Relaxed crystal structures

GdIrP (I41md), relaxed in r2SCAN:
{"group": "I4_1md", "cell": {"a": 4.008, "c": 14.191}, "sites": [["Gd", "4a", 0, 0, 0], ["Ir", "4a", 0, 0, 0.4123], ["P", "4a", 0, 0, 0.5777]]}

LiIrSi (Fdd2), relaxed in r2SCAN:
{"group": "Fdd2", "cell": {"a": 4.435, "b": 8.426, "c": 7.693}, "sites": [["Ir", "8a", 0, 0, 0], ["Si", "8a", 0, 0, 0.3364], ["Li", "8a", 0, 0, 0.6684]]}

MgIrAl (Fdd2), relaxed in r2SCAN:
{"group": "Fdd2", "cell": {"a": 4.847, "b": 9.038, "c": 8.132}, "sites": [["Ir", "8a", 0, 0, 0], ["Al", "8a", 0, 0, 0.3207], ["Mg", "8a", 0, 0, 0.6665]]}

IrBeAl (Fdd2), relaxed in r2SCAN:
{"group": "Fdd2", "cell": {"a": 4.521, "b": 8.342, "c": 7.637}, "sites": [["Ir", "8a", 0, 0, 0], ["Al", "8a", 0, 0, 0.3432], ["Be", "8a", 0, 0, 0.679]]}
